Relaxed structures: amorphous Al70Zr12Ba11Si7 oxide

A learned potential made each cell by melting and quenching, and DFT then relaxed it at 0 K.

A cell of the glass, with its volume free (Al28Ba4O62Si3Zr5), relaxed in r2SCAN+rVV10:
102
Lattice="10.9432 0 0 0 10.9432 0 0 0 10.9432" pbc="T T T"
O 2.611 5.291 0.38
Al 9.913 9.556 0.407
Al 6.094 2.179 0.478
O 8.19 9.827 0.465
O 10.641 0.115 0.827
O 6.24 0.476 0.769
O 6.889 3.811 0.774
Al 1.084 3.925 0.85
O 4.556 7.065 0.754
O 10.443 2.967 0.924
Al 6.344 7.538 0.952
Al 3.825 3.224 1.511
Si 3.559 6.021 1.46
O 10.359 8.305 1.531
O 2.198 2.744 1.563
O 0.549 5.166 2.035
Ba 1.926 0.069 2.126
O 4.289 4.767 2.231
O 6.438 6.1 2.204
O 8.191 1.564 2.263
O 5.267 2.443 2.344
O 6.986 8.49 2.443
Zr 7.612 10.614 2.371
Al 9.642 2.561 2.46
O 2.68 6.868 2.517
Zr 6.682 4.239 2.791
O 8.765 4.068 3.02
Al 10.177 8.472 3.233
O 10.797 1.624 3.357
O 9.315 9.997 3.504
Al 6.573 7.196 3.591
O 3.456 9.441 3.639
Zr 0.903 6.174 3.674
O 6.16 0.009 3.777
O 9.775 6.828 3.773
Al 5.534 1.65 3.914
Al 3.421 7.699 3.892
O 0.883 8.354 3.982
Al 9.111 5.229 4.325
O 5.097 7.662 4.345
Al 10.12 0.448 4.424
O 7.419 5.91 4.474
O 6.594 2.895 4.578
O 4.192 1.215 4.916
O 10.891 4.902 4.958
O 2.618 6.446 4.962
Zr 4.835 9.902 5.109
O 8.866 1.169 5.341
O 0.313 10.564 5.447
Al 1.282 9.139 5.608
Al 7.941 2.551 5.729
O 3.004 3.624 5.906
O 8.716 4.154 5.868
O 2.968 9.502 6.145
Al 3.105 5.296 6.235
O 6.276 8.946 6.27
Al 3.712 2.128 6.367
Al 10.352 4.336 6.554
O 0.516 7.921 6.642
Ba 7.683 6.619 6.947
O 4.613 5.817 6.988
O 4.977 10.94 7.079
O 7.568 2.046 7.393
O 10.844 2.922 7.378
O 1.778 5.546 7.428
O 2.602 1.259 7.478
O 10.173 5.829 7.542
O 4.943 2.492 7.64
Si 0.614 6.681 7.624
Al 3.023 10.422 7.725
Ba 10.064 0.017 7.763
Al 5.669 9.32 7.908
Al 6.098 1.151 7.994
O 1.46 9.911 8.313
Zr 1.526 2.786 8.5
Si 4.897 6.316 8.48
O 5.929 7.557 8.491
O 4.107 9.44 8.819
O 6.753 10.528 8.798
O 3.167 4.028 8.918
Al 8.099 2.691 8.991
Al 4.771 3.354 9.192
O 1.037 7.027 9.197
O 8.268 4.388 9.288
O 5.596 5.011 9.303
O 3.591 6.783 9.315
Al 2.255 5.494 9.534
O 6.433 2.238 9.597
Al 1.179 8.838 9.626
O 9.13 1.541 9.723
O 0.973 1.526 9.819
O 10.365 8.972 9.795
O 0.864 4.335 9.983
Al 3.992 8.398 10.333
Al 7.052 5.005 10.365
Al 6.737 10.233 10.528
Al 10.476 1.547 10.806
O 7.427 6.617 10.834
O 4.482 2.798 10.89
Ba 9.989 6.224 10.884
O 2.394 8.901 10.888
O 5.678 8.904 10.87

A cell of the glass, with its volume free (Al28Ba5O61Si3Zr4), relaxed in r2SCAN+rVV10:
101
Lattice="11.1249 0 0 0 11.1249 0 0 0 11.1249" pbc="T T T"
O 5.574 6.592 0.093
O 10.226 6.66 0.119
Al 7.317 6.786 0.111
Al 6.754 9.686 0.194
Zr 10.27 10.322 0.222
O 1.869 2.379 0.502
Al 11.022 2.627 0.453
O 6.286 0.207 0.632
O 8.063 5.214 0.643
Ba 3.221 10.571 0.637
O 10.839 0.919 0.753
O 3.514 4.594 0.755
Si 2.58 5.859 0.936
O 7.582 8.262 0.962
O 6.74 2.846 1.232
O 5.213 9.051 1.241
O 10.698 4.025 1.39
Al 9.806 5.479 1.436
O 3.446 7.191 1.438
Si 5.086 7.454 1.392
Al 3.159 3.033 1.52
Si 6 1.434 1.625
O 4.372 1.751 1.579
O 10.161 9.545 2.027
O 1.562 5.88 2.212
O 1.882 9.13 2.262
O 5.688 6.778 2.758
Al 2.1 7.527 2.922
O 6.555 1.021 3.084
O 2.567 3.424 3.081
O 9.537 5.987 3.119
Al 0.364 9.411 3.168
Ba 7.754 9.025 3.349
Ba 7.361 4.256 3.493
Al 2.268 4.934 3.856
O 0.553 7.735 3.85
O 3.131 6.563 4.029
Al 4.815 6.995 4.301
O 0.779 10.656 4.28
Al 10.684 6.385 4.405
O 5.323 2.929 4.503
Al 6.07 1.312 4.746
O 5.067 8.627 4.704
Ba 2.504 1.398 4.824
O 0.735 5.093 4.798
O 9.753 9.315 5.176
O 5.416 5.652 5.329
O 7.122 10.652 5.289
O 4.722 0.351 5.403
O 3.043 4.289 5.529
O 7.635 7.425 5.52
O 7.505 2.01 5.716
Al 4.753 3.997 5.71
Al 5.525 9.941 5.714
Al 0.024 10.263 5.807
O 10.214 6.824 6.133
Al 8.249 0.457 6.241
Al 9.003 8.196 6.239
O 10.012 0.51 6.289
Al 1.504 4.557 6.345
O 7.677 4.693 6.35
Al 6.779 6.189 6.363
O 1.272 0.08 6.842
O 1.053 2.968 6.842
O 0.711 8.871 7.025
O 5.316 3.361 7.283
Al 0.413 7.157 7.265
O 1.63 5.934 7.389
O 5.627 9.436 7.373
Zr 7.539 3.122 7.457
Zr 0.083 1.505 7.727
O 6.097 6.784 7.827
O 8.421 8.977 7.774
O 7.798 0.586 7.938
O 9.493 2.658 7.875
Al 6.793 8.293 8.425
Zr 1.435 10.07 8.599
Al 4.91 10.269 8.741
Al 8.715 10.504 8.779
Al 4.997 2.533 8.879
O 9.1 4.976 8.95
O 10.871 7.232 8.905
O 4.845 0.836 8.996
Ba 3.993 5.859 8.961
O 10.459 10.86 8.981
O 3.286 9.587 9.077
O 1.704 0.894 9.183
Al 9.884 3.538 9.326
O 3.492 3.29 9.35
O 6.61 3.253 9.492
Al 9.409 6.516 9.565
O 7.876 7.279 9.647
O 0.388 3.064 9.702
O 6.049 9.294 9.74
Al 2.077 2.46 9.877
Al 0.53 7.416 10.5
O 0.767 9.158 10.543
O 8.418 10.23 10.511
O 9.177 2.812 10.735
O 1.898 6.367 10.683
Al 7.594 3.519 11.006

A cell of the glass, with its volume free (Al28Ba4O62Si3Zr5), relaxed in r2SCAN+rVV10:
102
Lattice="10.7925 0 0 0 10.7925 0 0 0 10.7925" pbc="T T T"
O 0.487 6.251 0.011
O 5.759 7.303 0.019
O 3.55 2.2 0.084
O 0.683 1.242 0.347
O 8.686 7.788 0.293
Al 7.397 6.639 0.447
O 3.018 7.787 0.72
Zr 3.45 3.955 0.942
Al 10.276 7.457 0.929
O 8.716 1.026 1.047
Al 2.141 9.27 0.997
O 5.893 0.189 1.05
O 1.418 4.156 1.339
O 0.493 8.825 1.271
Al 4.621 7.562 1.392
Zr 6.711 1.955 1.546
O 8.073 3.82 1.498
O 5.454 3.902 1.486
O 2.892 10.649 1.777
O 7.147 6.289 2.2
O 5.214 8.919 2.329
Al 4.595 10.735 2.294
O 4.324 6.139 2.448
Al 5.83 5.149 2.633
O 9.929 6.884 2.598
Ba 10.721 0.224 2.727
O 5.053 1.633 2.803
Si 8.804 3.526 2.905
O 10.387 3.514 2.994
O 3.11 3.636 3.032
Al 1.322 4.109 3.137
O 7.906 2.25 3.452
O 1.603 5.811 3.632
Al 8.523 6.436 3.625
O 2.296 8.1 3.691
Al 4.444 2.871 3.834
Al 0.474 7.221 3.811
Al 3.294 6.638 3.94
O 8.235 4.691 3.989
O 5.669 4.181 4.165
Zr 6.204 9.032 4.194
O 4.588 10.409 4.279
O 7.659 10.402 4.357
O 4.862 7.426 4.55
O 7.504 7.446 4.632
O 0.106 8.85 4.574
O 9.999 1.447 4.747
O 1.394 3.485 4.883
O 2.134 0.101 5.012
Al 8.282 1.138 5.001
O 10.039 6.441 5.037
Al 1.781 9.185 4.977
Al 7.12 3.925 5.223
Si 3.677 0.486 5.339
O 4.06 2.04 5.303
Al 0.001 2.696 5.578
O 3.401 5.852 5.644
O 7.334 2.369 5.986
Al 2.304 4.503 5.965
O 9.822 4.038 6.119
Zr 5.578 6.751 6.275
O 6.073 8.922 6.332
Si 10.259 5.546 6.407
Ba 9.038 8.668 6.423
O 6.789 5.102 6.496
O 2.39 8.473 6.471
O 8.811 0.546 6.755
O 1.112 5.718 6.752
O 3.954 10.741 6.883
O 0.454 2.044 7.165
Al 2.528 6.888 7.247
O 2.897 3.581 7.263
Al 5.5 10.121 7.501
O 9.305 6.124 7.577
Al 10.292 0.683 7.705
Al 7.855 1.806 7.725
O 4.255 6.697 7.848
O 0.411 10.013 7.786
O 6.482 0.667 8.061
Al 7.748 5.411 8.128
Al 1.723 2.711 8.199
O 6.752 7.004 8.152
Zr 2.333 9.801 8.218
O 7.832 3.535 8.397
Ba 4.909 2.748 8.584
O 2.389 1.163 8.759
O 2.063 7.62 8.828
O 4.926 9.193 8.871
O 9.274 1.163 9.079
Al 5.306 7.496 9.073
O 1.337 3.828 9.408
O 7.641 5.409 10.015
O 2.309 9.993 10.203
Al 8.006 3.716 10.307
Al 2.202 6.693 10.319
Ba 7.494 10.072 10.27
O 6.799 2.443 10.419
O 3.423 5.442 10.402
O 9.754 3.454 10.515
Al 2.317 0.972 10.592
Al 9.875 1.681 10.682
Al 0.425 4.411 10.707

A cell of the glass, with its volume free (Al28Ba5O61Si2Zr5), relaxed in r2SCAN+rVV10:
101
Lattice="10.9142 0 0 0 10.9142 0 0 0 10.9142" pbc="T T T"
Al 2.061 4.727 0.086
Al 5.2 3.985 0.157
O 9.077 9.879 0.199
O 9.041 7.07 0.347
Zr 2.69 8.036 0.274
Al 8.722 0.693 0.56
O 5.636 5.563 0.769
O 0.59 8.699 0.797
Al 7.964 8.547 0.891
Al 9.231 5.314 1.112
O 2.392 1.079 1.216
Al 5.71 1.074 1.226
O 10.253 1.399 1.224
O 5.488 2.822 1.391
O 6.429 7.766 1.444
O 7.359 0.656 1.627
O 2.047 4.443 1.788
O 3.385 9.108 1.915
O 10.583 6.137 2.002
Al 10.398 7.934 1.976
O 2.274 7.063 2.236
Al 3.226 10.825 2.173
Al 6.376 6.198 2.271
O 8.01 5.579 2.367
O 9.886 3.822 2.475
O 8.796 8.562 2.512
Al 1.271 5.709 2.648
O 4.756 0.572 2.676
Al 10.48 2.2 2.823
Ba 3.549 3.123 3.325
Al 2.065 8.592 3.265
O 0.313 8.323 3.484
O 1.115 2.112 3.639
O 2.184 10.425 3.56
O 5.649 5.778 3.809
O 9.446 1.3 3.903
Zr 9.381 5.111 3.991
Ba 6.89 1.652 4.13
O 0.692 5.566 4.318
Al 8.572 8.474 4.298
Al 1.588 0.767 4.642
O 7.635 4.162 4.602
O 9.53 7.032 4.814
O 6.948 8.108 4.862
Ba 4.669 9.344 4.881
Si 6.298 4.947 5.048
Al 0.56 7.278 5.026
O 2.226 8.073 4.991
O 8.872 9.973 5.124
Si 9.613 0.461 5.289
O 5.218 3.856 5.54
O 2.627 4.256 5.487
O 9.978 3.932 5.6
O 0.259 0.26 5.666
O 2.929 0.976 5.721
O 5.737 0.551 6.035
O 8.826 1.367 6.42
Zr 0.898 4.576 6.39
O 6.765 5.752 6.433
Al 6.816 7.543 6.511
Al 3.869 4.207 6.713
O 0.614 6.551 6.74
Al 4.289 1.098 6.806
Al 9.166 3.017 6.896
O 5.277 8.034 7.203
O 8.136 8.129 7.492
O 4.196 2.687 7.625
Ba 1.611 9.961 7.574
O 4.643 5.391 7.847
O 7.866 3.692 7.917
O 10.552 3.237 7.957
O 2.178 4.289 7.988
Al 6.394 4.864 8.148
O 4.13 10.786 8.063
O 2.489 7.583 8.23
Al 4.17 7.136 8.253
Ba 6.901 10.539 8.332
Al 0.921 6.873 8.642
Al 3.073 3.101 8.924
O 10.352 5.821 8.91
Zr 8.742 7.24 9.129
O 10.714 8.325 9.052
O 6.983 6.131 9.243
O 2.563 1.528 9.444
Al 10.441 4.171 9.416
O 6.146 3.69 9.633
O 0.188 0.112 9.743
Al 3.71 0.149 9.733
Al 7.809 3.148 9.673
O 8.221 1.519 9.996
O 4.435 7.416 10.035
O 7.214 8.447 10.12
O 2.653 9.751 10.217
O 0.833 3.564 10.424
O 3.552 3.983 10.396
O 1.67 6.313 10.368
Al 10.662 9.485 10.393
O 5.129 0.422 10.649
O 9.017 4.2 10.564
Al 6.06 7.087 10.625
Zr 1.007 1.495 10.853

A cell of the glass, with its volume free (Al28Ba4O62Si3Zr5), relaxed in r2SCAN+rVV10:
102
Lattice="10.8379 0 0 0 10.8379 0 0 0 10.8379" pbc="T T T"
O 9.199 1.47 0.049
O 10.784 8.034 0.196
Al 6.85 9.189 0.212
Al 9.056 7.443 0.326
Zr 9.34 4.435 0.526
O 2.975 5.215 0.51
Al 3.277 3.4 0.705
O 5.023 3.402 1.003
Al 1.546 8.791 1.08
O 8.538 9.066 1.12
O 6.871 1.257 1.478
O 4.215 7.254 1.497
O 5.8 9.311 1.624
O 0.537 10.178 1.555
O 9.162 6.237 1.653
O 3.036 9.603 1.765
O 0.376 4.735 1.864
Si 3.009 6.233 1.865
O 1.622 7.112 1.891
Zr 8.811 1.496 1.997
O 2.412 2.947 2.114
Si 4.378 8.791 2.141
Al 9.91 9.447 2.133
O 0.02 2.084 2.202
O 8.619 3.521 2.427
Al 10.773 6.399 2.441
Si 0.908 3.394 2.6
Zr 5.712 2.225 2.664
O 10.319 8.067 3.085
O 9.249 10.656 3.218
O 3.179 5.606 3.345
Ba 1.752 0.528 3.646
Ba 7.445 7.533 3.608
O 4.636 1.009 3.779
O 4.378 8.611 3.754
O 7.695 1.677 3.937
O 6.224 3.634 4.005
O 10.694 5.976 4.146
O 0.966 3.547 4.196
Al 8.098 3.452 4.151
Al 8.255 0.149 4.634
O 1.498 8.874 4.708
O 5.656 6.283 4.824
Al 0.135 7.679 4.809
Al 3.97 5.976 4.882
O 6.795 10.035 4.889
O 7.954 5.094 4.991
Al 3.196 8.734 5.022
Al 5.336 0.199 5.171
Al 0.777 4.964 5.243
Al 6.068 4.698 5.417
O 9.667 8.494 5.715
O 9.115 3 5.753
O 4.22 4.466 5.892
O 3.365 7.252 5.933
O 3.853 10.189 5.866
O 9.266 0.296 6.047
O 0.945 6.566 6.135
O 1.234 0.24 6.533
Al 8.458 4.434 6.523
O 5.869 1.092 6.586
O 1.523 4.145 6.596
O 6.773 3.945 6.935
Al 9.549 1.751 7.017
Al 3.127 3.657 7.026
Zr 10.643 9.684 7.024
Al 2.861 0.22 7.08
Al 2.168 7.119 7.311
O 3.336 1.931 7.409
O 9.621 5.209 7.525
Ba 7.042 9.373 7.457
Al 6.519 2.321 7.603
O 1.555 8.732 7.832
O 10.773 2.522 7.968
O 8.096 1.789 8.136
O 7.281 6.845 8.12
Al 8.999 6.619 8.414
O 9.979 8.077 8.434
Zr 0.518 4.325 8.504
O 3.627 7.191 8.513
O 9.864 10.785 8.564
O 2.905 4.255 8.687
O 3.632 10.623 8.692
O 1.389 6.315 8.92
Al 4.029 1.573 9.045
O 5.537 2.524 9.095
Al 3.663 8.857 9.286
Al 0.705 7.929 9.405
Al 8.523 0.691 9.492
Al 3.349 5.723 9.529
Al 6.159 6.91 9.512
O 5.363 8.552 9.712
O 5.195 5.425 9.799
O 7.284 10.377 9.814
O 9.418 6.033 10.007
Ba 0.805 1.043 10.329
O 0.123 3.726 10.332
Al 5.92 3.84 10.336
O 2.196 8.711 10.267
O 3.125 2.101 10.401
O 7.602 3.991 10.56
O 7.301 7.435 10.742

A cell of the glass, with its volume free (Al28Ba4O62Si3Zr5), relaxed in r2SCAN+rVV10:
102
Lattice="10.7506 0 0 0 10.7506 0 0 0 10.7506" pbc="T T T"
O 9.864 1.079 0.148
O 3.153 1.657 0.178
O 10.555 9.542 0.159
O 10.071 3.727 0.326
O 5.423 9.702 0.495
Al 0.35 5.183 0.561
O 7.269 2.287 0.698
Al 2.667 3.218 0.827
O 4.278 3.933 0.942
Al 7.352 6.622 0.988
O 6.016 5.405 1.127
O 3.349 7.647 1.099
O 8.423 8.17 1.063
Al 10.552 0.03 1.509
Al 4.756 8.583 1.644
Zr 8.758 2.89 1.744
O 8.611 5.528 1.718
O 1.412 0.624 1.995
O 1.227 5.661 2.024
Ba 5.21 1.127 2.225
Si 4.936 4.816 2.217
O 6.261 7.742 2.169
O 2.051 3.309 2.422
Al 2.566 6.787 2.391
O 9.463 1.174 2.612
Al 7.745 8.603 2.661
O 10.466 9.487 2.799
O 3.955 9.626 2.83
O 3.908 5.788 2.949
Al 1.495 1.897 3.34
O 5.606 3.809 3.297
O 1.618 7.857 3.449
Zr 2.04 9.902 3.406
O 8.443 3.772 3.548
Al 8.8 5.74 3.481
O 8.754 7.576 3.645
O 7.564 10.042 3.649
Al 1.112 4.725 3.651
Al 10.539 7.851 3.822
O 3.102 1.286 4.03
O 10.48 5.927 4.054
O 0.461 3.143 4.18
Zr 9.558 0.078 4.431
O 0.712 0.614 4.382
Al 6.957 4.074 4.386
O 7.298 5.782 4.588
O 6.551 1.275 4.922
O 2.058 5.189 5.07
O 10.453 9.064 5.186
Al 6.715 10.232 5.289
O 2.572 9.716 5.374
O 6.303 8.475 5.543
Al 7.275 7.047 5.823
O 9.456 1.712 5.901
Al 0.121 2.741 5.855
Zr 3.288 0.847 5.954
O 6.722 3.652 6.041
Si 6.16 2.138 6.253
O 8.313 10.253 6.326
O 5.055 10.427 6.273
O 4.563 2.344 6.407
Al 0.996 5.527 6.442
Ba 4.255 5.02 6.532
Al 2.037 8.538 6.535
O 1.463 1.727 6.589
O 8.811 7.201 6.616
O 10.551 4.255 6.676
O 0.797 7.274 6.755
Al 5.078 8.755 6.85
O 3.586 7.863 7.024
Zr 9.875 8.752 7.134
O 6.298 6.518 7.224
Al 8.662 1.097 7.365
O 6.925 1.529 7.54
O 1.187 9.585 7.699
O 2.003 5.146 7.868
Al 1.142 0.665 8.043
Ba 8.434 4.966 8.124
O 10.059 0.287 8.225
O 2.961 0.602 8.4
O 5.696 8.806 8.573
O 8.767 2.438 8.808
O 3.637 3.145 8.911
Al 1.987 3.752 8.858
Al 6.028 7.045 8.883
O 0.914 2.318 9.003
O 9.17 8.695 9.073
Si 3.771 1.591 9.424
O 6.387 3.691 9.374
O 4.679 6.033 9.416
O 5.323 1.072 9.539
Al 7.03 2.037 9.531
Ba 2.407 7.382 9.475
O 7.643 0.147 9.642
Al 6.041 10.149 9.718
Al 9.363 10.404 9.787
Al 10.161 2.418 9.858
O 7.311 6.63 9.965
Al 5.334 4.667 10.309
O 10.664 6.578 10.388
O 1.778 4.366 10.523
Al 9.691 7.998 10.627
